Relaxed surfaces of CdSnGePAs (P1)

Miller indices refer to the conventional cell with roughly a = 5.9 Å, b = 7.2 Å, c = 7.2 Å, alpha = 80.4°, beta = 65.9°, gamma = 65.9°. A slab's termination, or an adsorbate's site, needn't be the most stable one. Unless it was free, the lattice is the bulk crystal's, which may come from another functional.

A (101) slab (6 As, 6 Cd, 6 Ge, 6 P and 6 Sn atoms), relaxed in r2SCAN+rVV10 with the first 12 atoms held:
30
Lattice="7.1756 0 0 1.0817 7.2001 0 0 0 28.7504" pbc="T T F"
Cd 6.927 1.243 11.594
Ge 6.895 6.148 12.173
Sn 4.354 6.486 12.723
As 3.004 4.22 13.066
As 6.814 2.483 13.933
Ge 0.702 4.667 13.875
Sn 4.377 2.808 14.845
P 3.194 0.584 14.881
Cd 0.793 0.889 15.685
P 7.924 5.798 15.909
Cd 5.517 6.36 16.577
Ge 4.404 4.065 17.156
Ge 1.53 2.148 7.235
As 5.74 6.389 7.948
Sn 6.36 1.209 8.297
As 1.935 4.251 8.567
Ge 2.646 0.343 8.759
Sn 6.903 4.828 9.859
P 5.486 2.753 9.986
Cd 3.004 3.105 10.67
P 2.133 0.616 10.932
Sn 1.849 4.402 17.703
As 0.554 2.11 18.034
Ge 5.431 2.54 18.84
As 4.206 0.43 18.898
P 1.761 5.846 19.833
Sn 1.863 1.002 20.154
Cd 6.414 5.666 20.209
Cd 3.424 4.331 20.797
P 5.645 3.381 21.008

A (101) slab (6 As, 6 Cd, 6 Ge, 6 P and 6 Sn atoms), relaxed in r2SCAN+rVV10 with the first 12 atoms held:
30
Lattice="7.1756 0 0 1.0817 7.2001 0 0 0 28.7792" pbc="T T F"
Ge 1.13 1.031 11.623
Sn 5.764 1.368 12.173
As 5.496 6.303 12.517
Ge 3.194 6.75 13.326
As 2.13 4.566 13.383
P 5.686 2.667 14.331
Sn 6.868 4.891 14.296
Cd 3.284 2.971 15.135
P 2.159 0.681 15.359
Cd 6.927 1.243 16.028
Ge 6.895 6.148 16.606
Sn 4.354 6.486 17.156
As 6.977 1.147 7.484
Sn 1.739 3.061 7.632
As 4.633 6.652 8.119
Ge 4.914 1.3 8.717
P 0.976 4.787 9.273
Sn 2.274 6.954 9.32
Cd 5.753 5.129 10.077
P 4.606 2.809 10.403
Cd 2.144 3.362 11.058
As 2.967 4.228 17.389
Ge 0.725 4.651 18.304
As 6.69 2.524 18.416
P 3.332 0.548 19.369
Sn 4.181 2.972 19.378
Cd 0.794 0.63 19.675
P 1.047 5.55 20.43
Cd 5.455 5.682 20.739
Ge 3.09 4.371 21.483

A (010) slab (4 As, 4 Cd, 4 Ge, 4 P and 4 Sn atoms), relaxed in r2SCAN+rVV10 with the first 8 atoms held:
20
Lattice="5.9479 0 0 -2.9418 6.5155 0 0 0 26.8711" pbc="T T F"
Ge 0.147 1.212 11.045
As 1.668 5.877 11.769
Sn 3.077 3.715 12.386
As 1.406 1.803 13.038
Cd 0.007 6.335 13.833
P -1.566 4.416 14.424
Cd -0.166 2.403 15.084
P 4.41 0.385 15.86
P 1.023 4.536 7.458
Cd 2.815 6.066 7.925
Cd 2.594 2.899 8.598
P 1.548 0.632 9.23
Sn 0.103 5.121 9.764
Ge 4.57 3.012 10.297
Sn 3.015 5.018 16.487
Ge 1.739 2.8 16.982
Ge 3.147 0.918 17.764
Sn -0.193 3.354 18.576
As -1.468 5.742 18.571
As 4.81 1.172 19.495

A (010) slab (4 As, 4 Cd, 4 Ge, 4 P and 4 Sn atoms), relaxed in r2SCAN+rVV10 with the first 8 atoms held:
20
Lattice="5.9479 0 0 -2.9418 6.5155 0 0 0 26.8711" pbc="T T F"
Ge 0.147 1.212 11.045
As 1.668 5.877 11.769
Sn 3.077 3.715 12.386
As 1.406 1.803 13.038
Cd 0.007 6.335 13.833
P -1.566 4.416 14.424
Cd -0.166 2.403 15.084
P 4.41 0.385 15.86
P 1.029 4.535 7.455
Cd 2.823 6.059 7.928
Cd 2.592 2.895 8.598
P 1.552 0.628 9.235
Sn 0.107 5.115 9.762
Ge 4.568 3.011 10.297
Sn 3.014 5.018 16.489
Ge 1.738 2.796 16.973
Ge 3.144 0.92 17.763
Sn -0.202 3.343 18.558
As -1.452 5.731 18.566
As 4.746 1.213 19.533

A (001) slab (4 As, 4 Cd, 4 Ge, 4 P and 4 Sn atoms), relaxed in r2SCAN+rVV10 with the first 8 atoms held:
20
Lattice="5.9479 0 0 2.9745 6.6456 0 0 0 26.7615" pbc="T T F"
Sn 3.013 5.526 11.164
Ge 4.497 3.495 11.934
Cd 2.743 1.613 12.402
As 7.29 6.23 13.058
Ge 6.031 4.253 13.703
P 1.371 2.444 14.399
Cd 5.858 0.433 15.019
As 4.545 5.028 15.533
Ge 2.529 3.183 7.273
P 4.589 2.314 7.672
Cd 3.226 0.434 8.789
As 7.616 4.823 8.982
Sn 5.866 2.968 9.771
P 1.324 0.921 10.363
Sn 2.899 3.116 16.336
P 4.264 1.087 16.995
Sn 5.866 5.628 17.743
Ge 1.844 3.977 18.599
Cd 6.268 1.414 18.675
As 3.776 5.536 19.481

A (011) slab (12 As, 12 Cd, 12 Ge, 12 P and 12 Sn atoms), relaxed in r2SCAN+rVV10 with the first 24 atoms held:
60
Lattice="9.1792 0 0 -0.0424 11.8957 0 0 0 28.6123" pbc="T T F"
As 7.597 4.339 11.905
As 7.576 10.287 11.905
Cd 2.92 3.183 11.992
Cd 2.899 9.131 11.992
Cd 0.243 0.058 12.999
Ge 4.585 1.434 12.998
Cd 0.222 6.006 12.999
Ge 4.563 7.382 12.998
Sn 6.557 2.925 13.896
Sn 6.536 8.873 13.896
P 2.084 4.552 13.989
P 2.063 10.499 13.989
P 8.52 1.628 14.795
Ge 3.848 5.846 14.782
P 8.499 7.576 14.795
Ge 3.827 11.794 14.782
As 5.703 4.594 15.73
As 5.682 10.542 15.73
Sn 1.187 3.021 15.796
Sn 1.166 8.969 15.796
As 3.112 1.381 16.621
As 3.09 7.329 16.621
Cd 7.613 0.225 16.707
Cd 7.592 6.173 16.707
As 2.039 7.998 7.266
Ge 0.301 9.763 7.848
Ge 0.252 3.929 7.928
Cd 7.654 5.765 8.088
Cd 4.162 8.613 8.616
Sn 1.632 6.047 9.013
P 6.822 1.322 9.112
Cd 5.056 3.001 9.135
P 6.462 7.611 9.277
Sn 1.584 11.483 9.502
Ge 8.385 2.888 9.972
Ge 8.38 8.872 10.02
P 3.693 4.781 10.059
P 3.854 10.651 10.094
As 1.032 1.612 10.992
Sn 5.787 0.098 11.093
Sn 5.671 5.999 11.105
As 0.94 7.535 11.076
Ge 0.118 4.408 17.635
Cd 4.923 3.059 17.706
Cd 4.765 9.145 17.795
Ge 0.103 10.338 17.793
Sn 2.122 5.796 18.556
P 6.561 7.537 18.659
Sn 2.133 11.813 18.706
P 6.781 1.715 18.767
Ge 8.622 8.296 19.035
Ge 8.645 2.974 19.463
P 4.211 4.734 19.529
P 4.044 10.592 19.761
Sn 6.45 11.401 20.021
Cd 2.776 3.059 20.548
As 0.949 1.347 20.611
As 0.628 6.812 20.566
Sn 5.933 6.3 20.857
As 8.32 4.886 21.119

A (110) slab (12 As, 12 Cd, 12 Ge, 12 P and 12 Sn atoms), relaxed in r2SCAN+rVV10 with the first 24 atoms held:
60
Lattice="7.2804 0 0 -2.0788 14.1458 0 0 0 29.3786" pbc="T T F"
Cd 3.817 4.052 11.887
Cd 2.778 11.125 11.887
As 6.311 3.211 12.19
As 5.271 10.284 12.19
Cd 6.166 0.721 13.041
Cd 5.127 7.794 13.041
As 0.397 7.057 13.465
As -0.643 14.13 13.465
Sn 0.356 4.473 14.068
Sn -0.684 11.546 14.068
Ge 2.816 3.559 14.252
Ge 1.776 10.631 14.252
Ge 2.75 1.263 15.136
Ge 1.71 8.336 15.136
P 4.927 0.452 15.267
P 3.888 7.525 15.267
Sn 3.921 5.116 16.048
Sn 2.882 12.189 16.048
P 6.326 4.383 16.218
P 5.287 11.456 16.218
Cd 6.246 1.935 16.886
Cd 5.207 9.008 16.886
As 1.46 1.094 17.189
As 0.42 8.167 17.189
As 2.746 5.623 7.62
As 5.522 9.155 8.126
As 6.384 2.272 8.219
Cd 3.977 3.391 8.471
Cd 3.114 9.527 8.73
Sn 5.007 6.61 8.906
Ge -0.581 12.759 8.937
Ge 0.626 5.618 9.1
Sn 4.405 14.096 9.381
Ge -0.877 10.48 10.028
Ge 0.299 3.346 10.098
P 2.45 2.519 10.311
P 1.314 9.645 10.363
Sn 2.46 0.118 10.984
Sn 1.533 7.184 11.065
P 3.974 6.51 11.245
P 2.812 13.557 11.202
Cd -0.713 12.735 18.032
Cd 0.137 5.686 18.072
As 2.722 4.951 18.303
As 1.856 12.079 18.48
Sn 2.986 2.407 18.919
Sn 1.706 9.512 19.065
Ge 4.071 8.373 19.342
Ge 5.429 1.369 19.362
P 6.1 5.32 20.235
Ge 3.899 5.985 20.17
P 5.253 12.541 20.32
Ge 2.883 13.268 20.45
Sn 5.569 10.026 20.765
P 1.5 2.932 21.001
Cd 1.348 0.381 21.251
Sn 6.154 3.043 21.417
Cd 0.606 6.737 21.354
P 0.617 9.32 21.352
As 2.526 4.896 22.01

A (013) slab (10 As, 10 Cd, 10 Ge, 10 P and 10 Sn atoms), relaxed in r2SCAN+rVV10 with the first 10 atoms held:
50
Lattice="5.9479 0 0 0.034 20.8049 0 0 0 22.9653" pbc="T T F"
P 4.35 12.713 11.432
As 4.611 16.901 11.351
P 4.377 0.309 11.545
Ge 3.089 2.245 11.451
As 4.348 4.324 11.458
Cd 2.775 6.456 11.469
Sn 3.046 10.56 11.519
Sn 2.964 14.817 11.486
Cd 2.95 19.009 11.505
Ge 4.53 8.39 11.614
P 4.423 0.085 7.002
As 4.786 4.236 7.037
As 4.519 12.45 6.952
Ge 4.979 16.755 7.015
P 4.612 8.586 7.256
Cd 3.39 14.747 7.733
Sn 3.376 2.183 7.76
Cd 3.408 6.377 7.797
Ge 3.548 10.544 7.793
Sn 3.4 18.738 7.789
Cd 5.698 0.136 9.299
P 1.394 6.423 9.33
As 1.615 10.648 9.291
Cd 5.812 12.76 9.315
Ge 0.077 16.715 9.273
Sn 0.049 4.287 9.388
Sn 0.016 8.527 9.4
P 1.439 14.808 9.404
As 1.369 18.826 9.398
Ge 1.496 2.078 9.556
As 1.568 2.371 13.429
P 1.292 6.58 13.577
Ge 0.063 8.595 13.571
As 1.375 10.645 13.597
Cd 5.692 12.771 13.627
Sn 0.106 16.873 13.633
P 1.41 19.03 13.577
Sn 5.826 0.266 13.652
Cd 5.83 4.436 13.671
Ge 1.551 14.673 13.683
Sn 3.286 6.586 15.039
Cd 3.424 10.818 15.242
Ge 3.473 14.752 15.169
Cd 3.368 19.077 15.217
Sn 3.422 2.256 15.278
As 4.811 8.574 15.721
As 4.598 16.784 15.814
P 4.366 4.511 15.851
P 4.523 12.965 15.971
Ge 4.875 0.276 16.173

A (10-1) slab (6 As, 6 Cd, 6 Ge, 6 P and 6 Sn atoms), relaxed in r2SCAN+rVV10 with the first 10 atoms held:
30
Lattice="7.2809 0 0 -3.4871 10.3482 0 0 0 22.3551" pbc="T T F"
Cd -1.192 10.291 10.607
Cd 2.491 4.174 10.666
Sn -1.144 6.264 10.694
Sn 2.49 8.461 10.718
Ge 6.048 2.256 10.806
Ge 4.73 0.295 11.494
As 1.086 2.115 11.522
P 4.923 4.181 11.47
P -2.416 8.27 11.536
As 1.297 6.326 11.748
Sn 3.777 2.088 6.855
Sn 0.169 4.115 6.92
Cd 3.615 5.987 7.757
Ge -0.029 8.354 7.823
Cd 0.015 0.107 7.872
P 2.526 0.029 7.956
Ge -1.105 6.22 8.017
As 2.363 8.276 8.025
P 2.394 3.86 8.119
As 6.031 2.31 8.324
Cd 4.315 4.298 14.078
Sn 4.702 0.134 14.157
Sn 1.059 2.101 14.172
Ge 1.178 6.606 14.221
Cd -2.439 8.439 14.151
Ge -0.267 4.513 14.413
P -0.005 8.42 15.017
P 3.413 2.131 15.072
As 3.332 6.451 15.222
As 7.049 0.147 15.352

A (03-1) slab (10 As, 10 Cd, 10 Ge, 10 P and 10 Sn atoms), relaxed in r2SCAN+rVV10 with the first 10 atoms held:
50
Lattice="5.9479 0 0 0.0958 20.8162 0 0 0 22.9403" pbc="T T F"
Ge 1.62 7.99 11.349
Sn 3.077 1.838 11.441
As 1.502 20.633 11.449
As 1.668 4.084 11.546
Ge 3.153 6.068 11.45
Sn 3.027 10.194 11.538
Cd 2.871 14.375 11.5
P 1.471 16.493 11.517
P 1.5 12.214 11.592
Cd 3.044 18.5 11.569
As 1.321 8.32 6.85
Ge 1.496 16.395 6.998
P 1.148 4.146 7.107
As 1.573 12.57 7.163
P 1.338 20.598 7.315
Cd 2.46 2.084 7.633
Cd 2.545 6.142 7.771
Sn 2.594 10.247 7.793
Sn 2.713 18.613 7.848
Ge 2.759 14.478 7.935
Ge 4.527 1.87 9.225
Cd 5.983 8.11 9.249
Sn 0.082 4.036 9.346
P 4.458 10.225 9.444
Cd 0.101 12.2 9.422
As 4.568 14.401 9.449
Sn 0.142 16.561 9.359
Ge 0.25 20.802 9.358
P 4.452 6.048 9.486
As 4.706 18.793 9.506
Ge 4.704 14.147 13.376
As 4.421 6.001 13.542
Ge 0.194 12.173 13.539
P 4.414 1.839 13.587
Sn 0.199 7.993 13.598
As 4.642 10.231 13.646
Sn 5.987 16.398 13.603
P 4.556 18.478 13.632
Cd 6.032 20.599 13.744
Cd 0.057 3.888 13.762
Sn 2.826 14.252 15.11
Ge 2.766 18.58 15.057
Sn 2.518 1.745 15.248
Cd 2.429 5.895 15.307
Cd 2.539 10.016 15.317
As 1.235 12.324 15.745
As 1.624 16.514 15.738
P 1.158 8.019 15.889
P 1.338 3.722 16
Ge 1.485 20.315 16.107
